Relaxed structures: Ba2LaBiO6

In Ba2LaBiO6, every Bi atom was replaced by Nb, Sb or Ta. Each began in the structure of Ba2LaBiO6, and the atoms and the lattice relaxed within its symmetry.

Ba2LaBiO6 (R-3), relaxed in r2SCAN (our DFT code):
{"group": "R-3", "cell": {"a": 6.264, "c": 15.058}, "sites": [["Ba", "6c", 0, 0, 0.2468], ["Bi", "3a", 0, 0, 0], ["La", "3b", 0, 0, 0.5], ["O", "18f", 0.0236, 0.577, 0.7471]]}

Ba2LaBiO6 (R-3), relaxed in revTPSS (VASP):
{"group": "R-3", "cell": {"a": 6.282, "c": 15.058}, "sites": [["Ba", "6c", 0, 0, 0.2461], ["Bi", "3a", 0, 0, 0], ["La", "3b", 0, 0, 0.5], ["O", "18f", 0.022, 0.5781, 0.7479]]}

Ba2LaBiO6 (R-3), relaxed in vdW-DF (SIESTA):
{"group": "R-3", "cell": {"a": 6.43, "c": 15.479}, "sites": [["Ba", "6c", 0, 0, 0.2467], ["Bi", "3a", 0, 0, 0], ["La", "3b", 0, 0, 0.5], ["O", "18f", 0.0183, 0.5788, 0.7483]]}

Ba2LaNbO6 (R-3), relaxed in revTPSS (VASP):
{"group": "R-3", "cell": {"a": 6.184, "c": 14.805}, "sites": [["Ba", "6c", 0, 0, 0.2465], ["La", "3b", 0, 0, 0.5], ["Nb", "3a", 0, 0, 0], ["O", "18f", 0.0322, 0.5806, 0.7456]]}

Ba2LaNbO6 (R-3), relaxed in vdW-DF (SIESTA):
{"group": "R-3", "cell": {"a": 6.264, "c": 15.116}, "sites": [["Ba", "6c", 0, 0, 0.2478], ["La", "3b", 0, 0, 0.5], ["Nb", "3a", 0, 0, 0], ["O", "18f", 0.0324, 0.5733, 0.7442]]}

Ba2LaSbO6 (R-3), relaxed in revTPSS (VASP):
{"group": "R-3", "cell": {"a": 6.148, "c": 14.845}, "sites": [["Ba", "6c", 0, 0, 0.248], ["La", "3b", 0, 0, 0.5], ["O", "18f", 0.0296, 0.5641, 0.7446], ["Sb", "3a", 0, 0, 0]]}

Ba2LaSbO6 (R-3), relaxed in vdW-DF (SIESTA):
{"group": "R-3", "cell": {"a": 6.295, "c": 15.224}, "sites": [["Ba", "6c", 0, 0, 0.248], ["La", "3b", 0, 0, 0.5], ["O", "18f", 0.0266, 0.5658, 0.7452], ["Sb", "3a", 0, 0, 0]]}

Ba2LaTaO6 (R-3), relaxed in revTPSS (VASP):
{"group": "R-3", "cell": {"a": 6.164, "c": 14.783}, "sites": [["Ba", "6c", 0, 0, 0.2471], ["La", "3b", 0, 0, 0.5], ["O", "18f", 0.0332, 0.578, 0.7449], ["Ta", "3a", 0, 0, 0]]}

Ba2LaTaO6 (R-3), relaxed in vdW-DF (SIESTA):
{"group": "R-3", "cell": {"a": 6.259, "c": 15.125}, "sites": [["Ba", "6c", 0, 0, 0.248], ["La", "3b", 0, 0, 0.5], ["O", "18f", 0.0328, 0.5725, 0.744], ["Ta", "3a", 0, 0, 0]]}

Ba2LaNbO6 (R-3), held on the lattice of Ba2LaBiO6, relaxed in r2SCAN (our DFT code):
{"group": "R-3", "cell": {"a": 6.264, "c": 15.058}, "sites": [["Ba", "6c", 0, 0, 0.246], ["La", "3b", 0, 0, 0.5], ["Nb", "3a", 0, 0, 0], ["O", "18f", 0.0353, 0.5739, 0.7443]]}

Ba2LaNbO6 (R-3), held on the lattice of Ba2LaBiO6, relaxed in PBEsol (our DFT code):
{"group": "R-3", "cell": {"a": 6.233, "c": 14.937}, "sites": [["Ba", "6c", 0, 0, 0.2445], ["La", "3b", 0, 0, 0.5], ["Nb", "3a", 0, 0, 0], ["O", "18f", 0.0358, 0.5787, 0.7451]]}

Ba2LaNbO6 (R-3), held on the lattice of Ba2LaBiO6, relaxed in revTPSS (VASP):
{"group": "R-3", "cell": {"a": 6.283, "c": 15.057}, "sites": [["Ba", "6c", 0, 0, 0.245], ["La", "3b", 0, 0, 0.5], ["Nb", "3a", 0, 0, 0], ["O", "18f", 0.0334, 0.577, 0.7455]]}

Ba2LaNbO6 (R-3), held on the lattice of Ba2LaBiO6, relaxed in vdW-DF (SIESTA):
{"group": "R-3", "cell": {"a": 6.43, "c": 15.481}, "sites": [["Ba", "6c", 0, 0, 0.246], ["La", "3b", 0, 0, 0.5], ["Nb", "3a", 0, 0, 0], ["O", "18f", 0.0346, 0.5669, 0.744]]}
